Relaxed point defects in Ba4SrO5 (I4/m)

Each is one defect in a periodic cell, named by the atoms that it adds and removes. Nearby atoms may have rearranged, and its site needn't be the most stable one. Unless it was free, the lattice is the bulk crystal's, which may come from another functional.

F in place of one O atom (Ba20FO24Sr5, charge +1), relaxed in r2SCAN:
50
Lattice="0 8.6497 -5.4723 8.6497 0 -5.4723 -4.3248 -4.3248 -8.2085" pbc="T T T"
Ba 1.754 3.448 -16.416
O 4.33 4.305 -16.383
O 3.506 -1.825 -13.683
Ba 2.496 0.829 -13.685
F 5.143 1.873 -13.685
Ba -0.875 2.596 -13.687
O 1.889 3.48 -13.683
Sr 4.288 4.416 -13.686
O 0.813 -2.47 -10.957
Ba 3.443 -1.75 -10.955
O 6.165 -0.804 -10.96
O 2.492 0.83 -10.962
Ba -3.457 1.747 -11.023
Ba 1.756 3.449 -10.961
O 4.326 4.307 -10.986
Ba 6.891 5.187 -10.952
O 6.189 7.838 -10.953
O -2.488 -0.81 -10.931
Sr -0.01 -0.002 -10.92
Ba 5.204 1.742 -10.873
O -0.856 2.468 -10.939
Ba -1.746 5.187 -10.928
O 0.827 6.179 -10.94
Ba 3.446 6.9 -10.932
O -1.855 -3.476 -8.213
Ba 0.87 -2.581 -8.209
O 3.498 -1.865 -8.204
Ba -2.552 -0.948 -8.204
Ba 6.09 -0.883 -8.207
O -0.013 0.009 -8.229
Ba 2.587 0.842 -8.209
O 5.14 1.846 -8.248
Ba -0.766 2.599 -8.214
Ba 7.793 2.576 -8.211
O 1.804 3.473 -8.207
Sr 4.315 4.327 -8.207
O -1.884 5.106 -8.212
O 6.798 5.142 -8.198
Ba 0.879 6.081 -8.204
O 3.488 6.78 -8.202
Sr -0.008 -0.005 -5.474
Sr 8.639 0 -5.483
O 2.475 0.828 -5.479
Ba 5.194 1.73 -5.48
O -0.836 2.475 -5.497
Ba 1.765 3.444 -5.468
O 4.341 4.341 -5.502
O 0.841 6.183 -5.441
O -0.001 -0.007 -2.727
Ba 2.58 0.869 -2.748

F in place of one O atom (Ba20FO24Sr5, charge +1), relaxed in HSE06:
50
Lattice="0 8.6497 -5.4723 8.6497 0 -5.4723 -4.3248 -4.3248 -8.2085" pbc="T T T"
Ba 1.664 3.415 -16.424
F 4.329 4.316 -16.443
O 3.512 -1.872 -13.662
Ba 2.571 0.891 -13.704
O 5.146 1.876 -13.708
Ba -0.88 2.571 -13.67
O 1.883 3.508 -13.698
Sr 4.332 4.324 -13.543
O 0.841 -2.491 -10.951
Ba 3.419 -1.666 -10.953
O -2.473 -0.793 -10.954
O -0.837 2.485 -10.95
O 4.323 4.318 -10.987
Ba 3.441 6.903 -10.952
O 6.174 -0.852 -10.946
Sr 0.004 0 -10.946
O 2.489 0.789 -10.947
Ba -3.408 1.655 -10.944
Ba 5.225 1.743 -10.939
Ba 1.754 3.426 -10.94
Ba -1.655 5.229 -10.944
Ba 6.918 5.21 -10.941
O 0.807 6.153 -10.939
O 6.195 7.82 -10.927
O -1.871 -3.511 -8.197
Ba 0.892 -2.579 -8.231
O 3.508 -1.872 -8.233
Ba -2.563 -0.894 -8.197
Ba 6.061 -0.892 -8.221
O 0.01 -0.007 -8.217
Ba 2.57 0.885 -8.197
O 5.151 1.858 -8.225
Ba -0.879 2.567 -8.212
Ba 7.759 2.57 -8.222
O 1.862 3.51 -8.222
Sr 4.328 4.311 -8.206
O -1.859 5.148 -8.233
O 6.814 5.163 -8.219
Ba 0.897 6.063 -8.208
O 3.529 6.824 -8.221
Sr 0.005 0.016 -5.481
O 2.471 0.809 -5.473
Ba 5.213 1.749 -5.48
O -0.82 2.463 -5.468
Ba 1.763 3.436 -5.496
O 4.325 4.321 -5.484
O 0.826 6.188 -5.463
O 0.011 -0.005 -2.703
Ba 2.575 0.896 -2.746
Sr 0.001 0.001 -0.141

F in place of one O atom (Ba20FO24Sr5, atomic moments summing to 0.3 μB), relaxed in HSE06:
50
Lattice="0 8.6497 -5.4723 8.6497 0 -5.4723 -4.3248 -4.3248 -8.2085" pbc="T T T"
F 4.332 4.316 -16.456
Ba 1.671 3.409 -16.433
O 3.506 -1.88 -13.663
Ba 2.582 0.883 -13.705
O 5.152 1.873 -13.719
Ba -0.884 2.57 -13.675
O 1.881 3.498 -13.707
Sr 4.327 4.313 -13.542
O 0.839 -2.488 -10.955
Ba 3.415 -1.675 -10.957
O -2.475 -0.798 -10.954
O 2.482 0.784 -10.957
O -0.838 2.47 -10.955
O 4.323 4.312 -11.006
Ba 3.436 6.897 -10.957
O 6.179 -0.858 -10.95
Sr 0.001 -0.008 -10.947
Ba -3.411 1.657 -10.949
Ba 5.215 1.733 -10.943
Ba 1.75 3.42 -10.944
Ba -1.657 5.224 -10.947
Ba 6.917 5.202 -10.944
O 0.809 6.148 -10.945
O 6.198 7.813 -10.931
O -1.874 -3.509 -8.202
Ba 0.89 -2.584 -8.232
O 3.506 -1.885 -8.238
Ba -2.571 -0.895 -8.202
Ba 6.058 -0.896 -8.225
O 0.004 -0.01 -8.219
Ba 2.573 0.876 -8.206
O 5.154 1.854 -8.229
Ba -0.881 2.567 -8.215
Ba 7.762 2.574 -8.228
O 1.859 3.498 -8.225
Sr 4.327 4.304 -8.207
O -1.87 5.145 -8.242
O 6.802 5.159 -8.224
Ba 0.895 6.06 -8.214
O 3.529 6.815 -8.226
Sr 0.001 0.003 -5.487
O 2.466 0.808 -5.48
Ba 5.212 1.741 -5.485
O -0.826 2.452 -5.474
Ba 1.758 3.433 -5.495
O 4.33 4.321 -5.501
O 0.827 6.186 -5.468
Ba 2.576 0.89 -2.751
O 0.003 -0.005 -2.698
Sr 0 -0.004 -0.147
